Relaxed structures: amorphous SiO2/HfO2 with an oxide layer of 75% Ta and 25% Po

Each slab has the added oxide between SiO2 below and HfO2 above. Learned potentials melted, quenched and relaxed it. DFT then relaxed only its middle, for up to 12 steps.

A slab (Hf24O115Po2Si24Ta6), relaxed in r2SCAN:
171
Lattice="10.5 0 0 0 10.5 0 0 0 30" pbc="T T F"
O 8.882 0.385 5.101
O 0.942 1.291 5.195
O 3.593 0.827 5.328
O 0.524 9.231 5.324
O 6.196 0.616 5.414
O 0.556 6.672 5.556
Si 10.387 0.167 5.681
O 2.601 3.229 5.837
Si 7.65 1.052 5.947
Si 2.325 1.642 5.938
O 7.774 2.646 5.894
O 9.667 4.363 6.053
O 2.803 8.039 6.06
O 5.389 7.23 6.243
Si 1.197 8.036 6.177
Si 4.857 0.524 6.312
O 7.023 5.058 6.317
O 4.294 5.002 6.648
Si 0.125 5.529 6.622
Si 8.195 3.984 6.673
Si 5.708 5.776 6.905
Si 4.173 8.086 6.921
O 4.696 9.592 7.013
Si 2.924 4.26 7.052
O 10.269 0.291 7.292
O 1.544 5.079 7.282
O 7.701 0.554 7.499
O 2.305 1.253 7.541
O 4.858 1.587 7.57
O 9.619 6.216 7.716
O 0.794 8.129 7.774
O 8.791 8.791 8.196
Si 8.999 10.402 8.202
O 8.339 3.732 8.27
Si 3.509 1.893 8.447
O 3.883 7.493 8.415
O 3.242 3.494 8.457
O 5.988 5.991 8.493
Si 9.894 7.629 8.452
Si 4.897 6.743 9.437
O 9.23 0.441 9.689
O 3.56 1.271 9.91
Si 8.351 3.665 9.89
O 9.955 7.456 10.074
O 4.106 5.584 10.219
O 7.473 2.351 10.284
O 5.555 7.897 10.337
O 9.884 3.424 10.423
O 6.841 10.34 10.566
Si 8.046 0.905 10.696
O 7.744 4.891 10.775
O 1.675 4.576 10.89
Si 6.412 8.918 11.239
Si 3.241 4.769 11.298
Si 3.104 1.788 11.373
O 1.476 2.004 11.402
Si 0.659 3.424 11.4
O 3.796 3.255 11.61
Si 9.351 7.734 11.563
O 7.804 8.178 11.555
O 8.796 1.125 12.123
O 10.167 8.915 12.322
O 3.493 0.625 12.394
O 9.494 6.38 12.478
O 5.515 9.355 12.493
O 3.264 5.711 12.588
Po 8.097 4.979 12.856
O 0.178 3.634 12.956
O 3.073 8.568 13.125
O 6.616 6.232 13.207
Si 4.113 9.818 13.157
Po 9.951 0.124 13.445
Ta 3.43 6.874 14.04
O 8.209 0.021 14.419
Si 0.822 3.383 14.479
O 2.4 3.67 14.497
O 4.403 10.343 14.635
O 4.939 7.764 14.721
O 0.64 1.806 14.87
O 4.53 5.253 14.964
O 8.502 2.757 15.119
O 2.051 6.712 15.184
Ta 6.467 6.707 15.223
O 7.758 5.246 15.349
O 0.069 4.429 15.494
O 7.6 8.066 15.648
O 6.029 1.406 15.792
Si 4.563 0.675 15.979
Ta 7.901 1.222 15.957
Ta 3.7 3.892 15.999
O 3.342 1.755 16.116
O 10.073 7.391 16.134
O 2.258 9.565 16.34
O 9.929 10.447 16.305
Hf 1.326 0.826 16.683
Hf 8.79 4.159 16.703
Hf 0.932 6.041 16.785
O 5.725 6.443 16.938
Ta 9.075 8.748 16.93
O 2.538 4.72 17.097
O 5.021 3.468 17.289
O 4.636 10.256 17.336
O 7.642 10.312 17.319
O 8.386 2.335 17.608
O 1.043 2.388 17.854
O 10.125 5.028 17.966
Hf 3 8.921 18.057
O 1.875 7.193 18.202
O 7.564 5.163 18.259
O 7.614 8.148 18.365
O 10.084 8.668 18.459
Hf 6.232 9.857 18.644
O 1.871 10.487 18.599
Ta 6.083 6.534 18.776
O 4.975 8.19 18.843
O 6.285 1.39 19.111
Hf 5.197 3.139 19.264
O 5.001 5.214 19.449
Hf 1.46 3.136 19.641
O 3.417 2.4 19.689
Hf 8.325 1.701 19.81
O 9.591 0.162 19.947
Hf 8.709 4.952 19.941
O 9.726 3.215 19.959
O 9.85 6.553 20.13
O 1.99 5.051 20.226
Hf 8.871 8.491 20.164
O 2.674 8.659 20.207
O 7.102 3.455 20.344
Hf 1.35 6.968 20.25
O 7.228 6.774 20.408
O 7.184 9.92 20.404
Hf 1.072 10.293 20.441
O 1.26 1.682 20.939
O 0.227 8.583 21.078
O 4.799 3.37 21.491
O 4.718 10.404 21.495
O 4.713 6.89 21.598
O 8.119 1.582 21.947
O 8.23 5.047 22.012
Hf 3.624 1.667 22.072
Hf 3.722 5.115 22.144
O 2.287 6.851 22.131
O 8.165 8.514 22.106
Hf 3.779 8.648 22.131
O 2.325 10.313 22.177
O 2.457 3.425 22.251
Hf 6.666 3.363 22.419
Hf 6.665 6.866 22.419
Hf 6.666 10.364 22.422
O 5.776 1.614 23.044
O 5.777 5.114 23.037
O 5.775 8.614 23.046
O 10.251 3.354 23.076
O 10.25 6.859 23.078
O 10.25 10.358 23.087
Hf 9.188 1.612 23.792
Hf 9.19 5.112 23.779
Hf 9.188 8.612 23.788
O 2.828 1.61 23.965
Hf 1.502 3.359 24.012
O 2.83 5.114 23.964
Hf 1.503 6.861 24.014
O 2.832 8.612 23.975
Hf 1.503 10.358 24.017
O 7.974 3.362 24.139
O 7.972 6.856 24.134
O 7.971 10.358 24.145
O 0.463 1.612 24.861
O 0.463 5.107 24.852
O 0.461 8.606 24.859

A slab (Hf24O115Po2Si24Ta6), relaxed in r2SCAN:
171
Lattice="10.5 0 0 0 10.5 0 0 0 30" pbc="T T F"
O 8.595 2.858 5.395
O 0.786 3.398 5.571
O 10.207 0.818 5.659
O 5.875 2.416 5.716
O 2.65 5.409 5.734
O 3.262 2.797 5.87
O 3.583 8.041 5.943
O 1.741 9.798 5.935
Si 10.053 2.413 5.997
O 4.184 0.282 6.155
Si 7.246 3.088 6.296
Si 2.167 3.931 6.274
Si 4.482 1.883 6.4
O 9.866 8.601 6.353
O 5.073 6.066 6.507
Si 3.532 6.531 6.547
O 7.477 7.368 6.545
Si 3.209 9.513 6.531
Si 0.245 10.005 6.469
O 7.181 4.684 6.579
Si 6.567 6.095 7.082
Si 8.673 8.107 7.377
O 10.048 2.59 7.607
O 7.49 2.323 7.705
O 2.063 4.099 7.909
O 4.572 2.184 7.99
O 2.935 6.519 8.068
O 3.147 9.309 8.133
O 0.291 10.341 8.06
O 8.343 9.506 8.172
Si 8.811 2.454 8.627
O 8.938 7.068 8.646
O 6.499 6.269 8.703
Si 2.335 5.307 8.98
Si 9.527 10.202 9.069
O 9.086 1.159 9.546
Si 4.012 2.552 9.457
O 8.748 3.706 9.629
Si 7.662 6.832 9.655
Si 3.435 9.947 9.676
O 3.213 1.117 9.806
O 3.319 4.066 9.832
O 1.25 5.955 9.928
O 4.946 9.504 10.068
O 5.364 2.616 10.335
O 7.184 8.21 10.324
O 9.952 9.267 10.285
O 6.94 0.378 10.799
O 7.835 5.724 10.783
O 2.599 9.278 10.919
Si 6.289 9.386 10.967
Si 8.517 4.268 11.216
Si 6.386 1.81 11.287
O 10.143 4.593 11.475
Si 0.659 5.872 11.454
O 7.545 2.891 11.61
Si 10.093 8.879 11.843
O 0.057 7.294 11.883
Po 1.641 3.197 12.408
O 1.875 5.245 12.353
Si 2.284 9.572 12.532
O 0.687 9.858 12.504
O 5.498 1.48 12.6
O 6.174 9.046 12.561
O 8.722 9.159 12.581
O 3.025 0.488 12.893
O 8.171 4.779 12.939
Po 6.18 4.833 12.993
O 3.435 2.96 13.394
Si 4.153 1.476 13.513
Si 7.466 9.185 13.614
O 0.184 2.828 13.652
O 2.531 8.488 13.686
O 7.357 0.134 14.338
O 6.087 3.39 14.335
O 5.764 6.264 14.271
O 7.718 7.987 14.639
O 1.41 4.601 14.902
O 4.728 1.045 14.955
Ta 6.946 1.864 15.08
O 8.651 2.594 15.119
Ta 10.122 3.853 15.367
O 0.111 8.004 15.651
Hf 2.134 8.039 15.657
O 9.285 5.435 15.82
Si 5.117 6.298 15.793
O 4.227 4.92 15.905
O 4.066 7.489 15.865
Hf 8.834 7.489 16.204
O 2.97 2.463 16.297
Ta 2.561 4.264 16.377
O 2.339 9.74 16.623
O 6.572 2.192 16.793
O 0.479 3.147 16.842
Hf 3.819 0.685 16.858
O 6.321 6.26 16.862
O 8.141 9.363 16.911
O 1.803 6.178 16.954
O 5.378 9.944 17.268
Ta 6.894 9.42 18.244
O 8.106 7.301 18.276
O 2.539 4.249 18.377
O 2.39 0.896 18.52
O 4.709 1.614 18.46
O 7.742 4.417 18.551
O 0.151 7.785 18.559
O 10.387 0.855 18.677
O 5.278 4.479 18.651
O 2.604 7.931 18.692
O 7.33 0.768 18.784
Hf 6.492 2.678 18.826
O 0.138 4.596 18.833
Hf 1.112 2.595 18.893
Ta 6.553 6.024 18.884
Ta 1.37 6.207 18.868
O 5.695 7.861 18.871
Hf 1.321 9.636 18.903
O 7.984 9.374 20.023
Hf 8.971 0.768 20.098
Hf 3.873 4.321 20.113
Hf 9.096 4.379 20.131
Hf 9.196 7.765 20.071
Hf 4.054 8.047 20.123
Hf 3.828 0.958 20.162
O 2.7 6.03 20.23
O 8.002 2.616 20.261
O 2.629 2.677 20.35
O 7.891 6.115 20.401
O 2.671 9.722 20.372
O 10.458 2.662 20.549
O 5.238 6.118 20.521
O 10.477 9.564 20.528
O 5.157 9.776 20.527
O 5.258 2.68 20.601
O 0.049 6.234 20.592
O 4.084 0.907 22.231
O 9.335 0.913 22.225
O 4.081 4.411 22.229
O 9.329 4.413 22.226
O 4.083 7.911 22.232
O 9.332 7.904 22.229
O 1.36 0.906 22.427
O 6.612 0.907 22.418
O 1.358 4.407 22.431
O 6.608 4.407 22.419
O 1.36 7.901 22.43
O 6.61 7.908 22.42
Hf 0.245 2.656 22.713
Hf 5.494 2.656 22.71
Hf 0.244 6.154 22.719
Hf 5.494 6.157 22.709
Hf 0.247 9.654 22.712
Hf 5.493 9.658 22.713
Hf 2.831 0.905 23.817
Hf 8.081 0.907 23.808
Hf 2.832 4.405 23.817
Hf 8.078 4.406 23.81
Hf 2.831 7.903 23.819
Hf 8.079 7.906 23.811
O 1.683 2.655 24.243
O 4.124 2.656 24.183
O 6.931 2.657 24.236
O 9.372 2.659 24.181
O 1.685 6.154 24.249
O 4.127 6.157 24.185
O 6.932 6.157 24.234
O 9.373 6.156 24.19
O 1.683 9.653 24.242
O 4.125 9.659 24.188
O 6.932 9.658 24.237
O 9.373 9.66 24.179

A slab (Hf24O115Po2Si24Ta6), relaxed in r2SCAN:
171
Lattice="10.5 0 0 0 10.5 0 0 0 30" pbc="T T F"
O 2.804 2.815 5.42
O 8.186 3.61 5.402
O 4.209 0.537 5.631
O 5.684 2.677 5.568
O 0.268 4.088 5.741
O 9.304 6.249 5.658
O 7.726 0.898 5.786
O 0.856 7.983 5.843
Si 4.201 2.12 5.993
Si 7.235 2.443 6.076
Si 9.264 4.665 6.075
O 8.827 8.846 6.085
O 6.186 9.282 6.064
O 3.549 8.567 6.151
Si 1.425 3.113 6.312
Si 9.853 7.605 6.394
Si 4.667 9.713 6.452
Si 7.643 9.903 6.477
O 0.707 1.694 6.706
Si 2.077 8.446 6.827
O 1.689 9.894 7.431
O 4.124 2.274 7.599
O 8.797 4.752 7.63
O 7.365 2.613 7.699
O 1.978 3.761 7.697
Si 0.971 0.713 7.989
O 10.065 7.369 8.021
O 4.688 10.034 8.041
O 2.145 7.383 8.059
O 7.71 10.076 8.088
Si 2.926 2.761 8.566
Si 7.881 3.848 8.616
O 10.11 0.345 8.752
O 1.993 1.491 8.996
Si 0.854 7.152 9.024
O 6.524 4.431 9.296
Si 8.688 10.393 9.303
Si 5.066 9.602 9.584
O 6.25 8.474 9.681
O 3.45 3.563 9.799
O 1.049 5.744 9.812
O 8.885 3.556 9.858
O 8.87 9.011 10.093
O 0.818 8.274 10.217
O 8.031 0.96 10.331
O 5.517 0.428 10.465
O 4.167 8.673 10.634
O 5.171 6.115 10.73
Si 6.025 4.753 10.807
Si 5.534 7.674 11.021
Si 6.843 0.604 11.401
Si 3.468 3.461 11.391
Si 8.888 4.001 11.412
Si 1.115 5.468 11.422
O 7.242 7.277 11.5
Si 8.26 8.523 11.477
O 5.04 3.761 11.638
O 7.423 4.729 11.712
O 10.107 4.992 11.781
Si 0.641 8.2 11.833
O 2.3 4.474 11.897
O 3.091 2.002 11.954
O 7.346 9.708 12.135
O 1.368 6.823 12.268
O 9.566 8.076 12.331
O 9.055 2.787 12.404
O 1.223 9.483 12.595
O 6.78 1.581 12.678
O 5.281 7.731 12.788
O 4.231 0.088 13.363
Si 3.258 1.377 13.433
O 9.772 0.564 13.479
Po 6.92 6.402 13.81
Ta 8.368 1.771 13.876
Si 0.691 10.345 13.871
O 1.832 0.985 14.087
O 5.725 4.866 14.052
Ta 4.639 8.963 14.25
O 3.908 2.551 14.35
O 3.132 8.4 14.838
O 9.176 2.979 15.035
O 0.336 9.494 15.188
O 6.683 2.543 15.284
O 5.926 7.508 15.273
O 8 0.465 15.437
O 8.234 5.587 15.443
Ta 4.963 3.711 15.455
O 0.773 6.294 15.53
O 3.554 4.971 15.757
O 5.498 9.898 15.78
O 8.692 8.161 16.013
Po 1.632 4.58 16.25
Ta 9.594 6.571 16.389
Hf 9.4 10.065 16.444
Hf 8.063 3.683 16.573
O 0.285 1.155 16.737
Hf 6.29 0.999 16.777
O 6.186 4.56 16.769
O 4.718 2.391 16.948
O 9.958 4.534 17.031
Ta 6.236 8.302 17.075
O 7.395 9.723 17.727
O 7.738 2.045 17.833
O 4.633 8.452 17.924
O 6.919 6.853 17.957
O 1.691 5.408 18.074
O 9.781 6.799 18.234
O 4.128 4.432 18.417
O 5.186 0.6 18.509
Ta 0.719 0.983 18.503
O 9.744 10.151 18.522
O 8.05 4.464 18.59
O 2.251 2.271 18.837
Hf 6.019 5.154 18.76
O 1.891 9.971 18.835
Hf 4.336 2.373 19.128
Hf 10.042 4.972 19.094
O 10.246 2.68 19.219
Hf 3.082 5.613 19.716
Hf 4.465 9.529 19.683
O 6.081 3.26 19.791
O 4.905 6.305 19.901
Hf 8.196 9.532 19.908
Hf 8.029 2.724 19.965
O 6.285 9.048 20.101
O 1.077 4.803 20.409
O 2.955 8.136 20.447
O 8.466 0.845 20.616
O 9.732 8.383 20.596
Hf 1.198 9.308 20.63
O 0.816 0.802 20.685
O 3.915 0.845 20.662
Hf 1.464 2.862 20.656
O 3.425 3.874 20.699
O 9.009 4.277 20.783
O 2.453 2.585 22.377
O 7.703 2.593 22.38
O 2.458 6.091 22.376
O 7.706 6.089 22.381
O 2.456 9.596 22.38
O 7.707 9.59 22.381
O 4.981 2.588 22.574
O 10.231 2.591 22.576
O 4.984 6.091 22.577
O 10.234 6.089 22.57
O 4.986 9.59 22.571
O 10.233 9.589 22.578
Hf 3.867 0.838 22.864
Hf 9.119 0.839 22.864
Hf 3.871 4.339 22.86
Hf 9.117 4.34 22.864
Hf 3.872 7.841 22.862
Hf 9.12 7.839 22.864
Hf 1.205 2.588 23.963
Hf 6.452 2.588 23.964
Hf 1.206 6.088 23.959
Hf 6.456 6.089 23.967
Hf 1.206 9.589 23.965
Hf 6.455 9.589 23.964
O 2.498 0.841 24.34
O 7.747 0.842 24.335
O 2.5 4.338 24.33
O 7.749 4.341 24.339
O 2.5 7.841 24.331
O 7.75 7.839 24.337
O 0.057 0.84 24.392
O 5.306 0.839 24.39
O 0.059 4.342 24.389
O 5.307 4.339 24.389
O 0.059 7.837 24.39
O 5.308 7.843 24.392

A slab (Hf24O115Po2Si24Ta6), relaxed in r2SCAN:
171
Lattice="10.5 0 0 0 10.5 0 0 0 30" pbc="T T F"
O 7.322 1.73 5.372
O 6.641 9.567 5.452
O 9.236 10.458 5.481
O 7.495 7.1 5.638
O 0.609 8.67 5.597
O 7.77 4.581 5.69
O 1.306 0.767 5.841
Si 7.697 0.242 5.924
O 10.034 6.24 5.903
O 4.83 7.526 6.04
O 2.22 6.694 6.097
Si 0.179 10.134 6.135
Si 6.352 8.117 6.184
O 3.028 2.708 6.311
Si 7.357 3.101 6.279
Si 8.454 5.959 6.28
O 4.219 4.967 6.4
Si 0.727 7.261 6.398
Si 3.73 6.478 6.664
O 5.844 3.1 6.896
Si 1.938 1.7 7.013
Si 4.263 3.494 7.067
O 8.655 2.882 7.207
O 7.672 0.173 7.558
O 0.671 2.4 7.814
O 6.643 8.289 7.767
O 0.143 10.117 7.766
O 8.443 6.073 7.913
O 0.541 7.594 7.998
O 2.887 0.908 8.099
O 3.634 6.554 8.262
Si 9.725 2.888 8.395
Si 7.491 9.409 8.567
O 3.903 3.24 8.659
Si 0.024 8.908 8.846
O 10.012 4.357 9.029
O 8.903 8.774 8.995
Si 3.594 1.789 9.277
Si 8.842 5.447 9.359
O 9.384 1.843 9.603
O 5.017 1.234 9.761
Si 3.745 7.014 9.797
O 6.773 9.868 9.91
O 7.527 4.604 9.971
O 2.877 8.39 10.018
O 0.512 9.21 10.315
O 5.246 7.325 10.412
O 2.583 1.887 10.492
O 9.305 6.422 10.545
Si 5.721 0.228 10.773
O 3.114 5.95 10.872
Si 9.504 1.748 11.216
Si 1.832 8.9 11.165
Si 7.39 3.976 11.441
O 4.666 9.681 11.408
O 8.999 0.331 11.783
O 8.542 2.924 11.777
Si 5.254 8.22 11.797
Si 1.984 1.378 11.88
O 0.466 1.932 11.874
O 2.077 10.248 12.01
O 6.482 0.801 12.055
O 5.923 3.584 12.051
O 1.589 7.64 12.188
Si 2.833 6.564 12.36
O 6.694 8.487 12.518
O 7.543 5.098 12.718
Po 9.253 6.559 12.685
O 4.101 7.569 12.758
Ta 7.727 10.124 13.008
O 2.884 1.986 13.053
O 10.473 5.216 13.137
Si 6.226 4.296 13.523
O 2.657 5.464 13.499
O 9.215 8.97 13.603
O 5.288 5.374 14.178
O 7.495 0.488 14.61
Si 2.836 2.114 14.67
O 6.697 3.24 14.654
O 1.38 2.815 14.972
O 0.024 0.246 15.087
O 1.506 8.417 15.13
O 5.377 9.65 15.079
O 3.919 3.228 15.152
Ta 3.495 5.262 15.207
O 2.999 0.665 15.323
O 8.959 7.149 15.364
Ta 10.08 8.873 15.394
Hf 3.434 9.249 15.36
O 3.717 7.09 15.563
Po 10.205 2.096 15.754
O 1.987 5.375 16.334
O 8.47 9.601 16.389
Ta 6.666 10.129 16.352
Ta 6.138 3.563 16.504
O 7.525 4.798 16.578
O 5.914 1.527 16.836
O 4.816 4.823 16.861
Hf 7.706 6.762 16.88
O 6.305 8.236 16.912
Hf 2.025 7.217 17.095
O 0.15 8.211 17.127
O 3.422 8.937 17.282
O 0.551 1.652 17.422
O 6.209 10.166 18.422
O 6.448 3.342 18.512
O 3.64 6.647 18.468
O 8.719 6.971 18.507
O 3.994 2.991 18.702
O 6.171 6.484 18.722
Hf 5.011 8.251 18.723
Ta 5.129 1.527 18.823
O 9.101 2.912 18.774
O 1.095 6.782 18.888
O 0.965 9.982 18.855
O 8.96 10.108 18.867
Hf 4.714 4.871 19.144
Hf 10.117 1.265 19.223
Hf 10.161 8.387 19.167
O 3.736 0.444 19.295
Hf 7.793 3.259 20.221
O 3.516 8.506 20.199
Hf 7.577 6.561 20.304
Hf 2.453 6.834 20.334
Hf 7.543 10.073 20.296
Hf 2.191 10.173 20.328
O 6.021 1.451 20.506
O 3.341 5.101 20.502
O 6.105 8.447 20.529
O 8.713 4.988 20.56
O 8.669 8.34 20.644
O 0.935 1.282 20.737
O 8.57 1.337 20.686
O 6.105 4.852 20.692
O 0.942 8.402 20.827
O 1.981 3.144 22.401
O 7.229 3.148 22.395
O 1.982 6.649 22.4
O 7.23 6.645 22.393
O 1.982 10.146 22.405
O 7.231 10.146 22.395
O 4.7 3.146 22.586
O 9.954 3.148 22.594
O 4.704 6.647 22.594
O 9.953 6.65 22.589
O 4.703 10.149 22.587
O 9.956 10.146 22.595
Hf 0.571 1.397 22.886
Hf 5.82 1.398 22.874
Hf 0.567 4.9 22.88
Hf 5.817 4.896 22.876
Hf 0.572 8.397 22.885
Hf 5.82 8.399 22.874
Hf 3.233 3.145 23.984
Hf 8.481 3.146 23.981
Hf 3.233 6.646 23.985
Hf 8.48 6.646 23.979
Hf 3.238 10.146 23.986
Hf 8.483 10.145 23.981
O 7.187 1.399 24.348
O 7.188 8.398 24.349
O 1.939 1.398 24.362
O 4.383 1.397 24.403
O 9.628 1.397 24.407
O 1.936 4.901 24.353
O 4.378 4.893 24.405
O 7.183 4.897 24.351
O 9.626 4.899 24.404
O 1.942 8.396 24.36
O 4.384 8.4 24.404
O 9.63 8.394 24.407

A slab (Hf24O115Po2Si24Ta6), relaxed in r2SCAN:
171
Lattice="10.5 0 0 0 10.5 0 0 0 30" pbc="T T F"
O 2.17 0.05 5.405
O 4.675 0.869 5.431
O 9.89 1.242 5.365
O 7.197 1.579 5.607
O 4.207 8.718 5.767
O 5.341 3.475 5.886
Si 3.661 10.243 6.035
Si 0.76 0.581 6.058
O 4.379 6.017 6.144
Si 5.706 1.906 6.15
O 2.787 3.875 6.247
Si 8.631 1.666 6.358
Si 4.265 4.461 6.599
Si 4.683 7.5 6.757
O 0.191 9.733 6.764
O 8.65 3.185 6.947
O 0.354 4.46 6.915
O 1.183 1.843 6.983
O 6.298 7.531 7.019
Si 1.56 3.396 7.194
O 8.454 5.859 7.322
O 8.646 0.603 7.6
Si 9.352 4.511 7.551
O 3.704 10.429 7.66
O 5.608 1.663 7.767
Si 7.62 7.162 7.906
O 8.622 8.437 7.903
Si 9.533 9.768 7.907
O 3.813 7.754 8.113
O 4.452 4.374 8.224
Si 4.726 0.668 8.69
O 2.054 3.38 8.74
O 9.582 4.357 9.147
O 2.44 5.903 9.128
Si 3.164 4.461 9.224
O 10.404 9.675 9.227
O 6.989 6.729 9.336
Si 3.145 7.303 9.516
O 5.686 10.222 9.636
O 4.026 1.704 9.739
O 2.213 0.103 10.076
O 1.918 8.16 10.19
Si 1.056 9.54 10.317
O 4.457 7.12 10.465
O 9.741 2.079 10.639
Si 9.72 3.729 10.649
O 8.206 10.42 10.604
Si 6.068 6.964 10.656
O 3.53 4.348 10.789
Si 2.965 1.242 10.886
Si 6.686 9.93 10.897
O 6.608 8.365 11.259
Si 9.428 0.676 11.406
O 0.531 4.346 11.378
O 1.964 2.32 11.495
O 8.47 4.232 11.556
O 0.191 10.113 11.602
O 6.312 5.729 11.664
O 6.178 3.005 11.774
O 3.857 0.733 12.148
Ta 2.277 4.106 12.185
Si 7 4.359 12.183
O 6.348 0.171 12.335
O 2.221 6.085 12.628
O 8.935 1.058 12.923
Ta 5.064 1.986 12.931
O 3.775 3.331 13.225
O 8.518 8.616 13.705
O 6.936 4.318 13.807
Si 1.46 6.113 14.043
Po 7.634 0.016 14.073
O 1.442 4.458 14.227
O 0.044 6.864 14.154
O 1.859 1.731 14.439
O 5.856 1.485 14.482
Si 9.123 7.497 14.734
O 2.821 9.382 14.766
O 8.051 6.319 14.937
Si 7.067 5.079 15.243
O 2.483 6.701 15.244
Hf 1.428 0.158 15.474
O 9.967 10.451 15.45
Ta 1.911 3.171 15.74
O 10.347 2.958 15.878
O 5.65 5.519 15.884
Si 2.84 8.231 15.88
O 3.683 3.693 15.975
O 9.45 8.117 16.196
O 7.801 4.089 16.338
O 7.123 9.117 16.432
O 7.958 1.142 16.503
O 4.189 7.781 16.649
Hf 3.802 5.595 16.735
O 1.652 8.743 16.871
O 1.845 1.479 16.97
Ta 8.965 2.689 17.02
O 1.683 4.691 16.997
Ta 8.926 9.815 16.991
O 9.928 0.985 17.997
Po 6.103 8.403 18.108
O 4.836 5.821 18.474
O 2.464 6.529 18.529
O 9.815 9.094 18.532
O 10.15 3.385 18.554
O 4.929 10.234 18.62
O 7.657 2.933 18.69
O 7.418 6.509 18.734
O 7.501 9.981 18.703
O 5.158 2.954 18.826
O 10.391 6.464 18.861
Hf 1.159 8.128 18.902
Ta 1.22 1.357 18.978
O 2.195 3.001 18.959
Hf 1.187 4.867 19.009
O 1.918 10.116 18.992
Hf 6.486 4.698 19.07
Hf 6.386 1.26 19.153
Hf 3.854 6.524 20.222
Hf 3.776 3.039 20.309
Hf 9.085 3.026 20.311
Hf 8.924 6.587 20.267
Hf 8.956 9.828 20.318
Hf 3.711 9.959 20.278
O 2.636 8.199 20.381
O 7.944 1.218 20.495
O 2.727 1.273 20.497
O 7.946 4.736 20.494
O 2.713 4.839 20.471
O 5.131 8.217 20.503
O 0.051 1.357 20.573
O 10.498 4.629 20.746
O 5.288 4.788 20.729
O 0.004 8.312 20.729
O 7.919 8.256 20.68
O 5.232 1.208 20.758
O 4.121 2.994 22.373
O 9.372 2.988 22.369
O 4.114 6.503 22.377
O 9.366 6.498 22.37
O 4.112 10.001 22.374
O 9.363 9.998 22.367
O 1.4 2.995 22.561
O 6.649 2.996 22.561
O 1.392 6.497 22.568
O 6.641 6.498 22.571
O 1.39 9.999 22.568
O 6.64 9.997 22.569
Hf 0.278 1.247 22.853
Hf 5.528 1.248 22.856
Hf 0.283 4.743 22.852
Hf 5.532 4.745 22.858
Hf 0.277 8.248 22.854
Hf 5.525 8.249 22.862
Hf 2.865 2.995 23.955
Hf 8.117 2.993 23.952
Hf 2.863 6.498 23.959
Hf 8.116 6.495 23.954
Hf 2.861 9.999 23.958
Hf 8.113 9.996 23.954
O 4.156 1.248 24.331
O 9.406 1.242 24.327
O 4.16 4.747 24.326
O 9.411 4.742 24.32
O 9.407 8.248 24.325
O 4.155 8.253 24.334
O 6.966 1.249 24.382
O 1.714 1.251 24.383
O 1.719 4.745 24.381
O 6.972 4.744 24.382
O 1.714 8.248 24.381
O 6.967 8.247 24.384
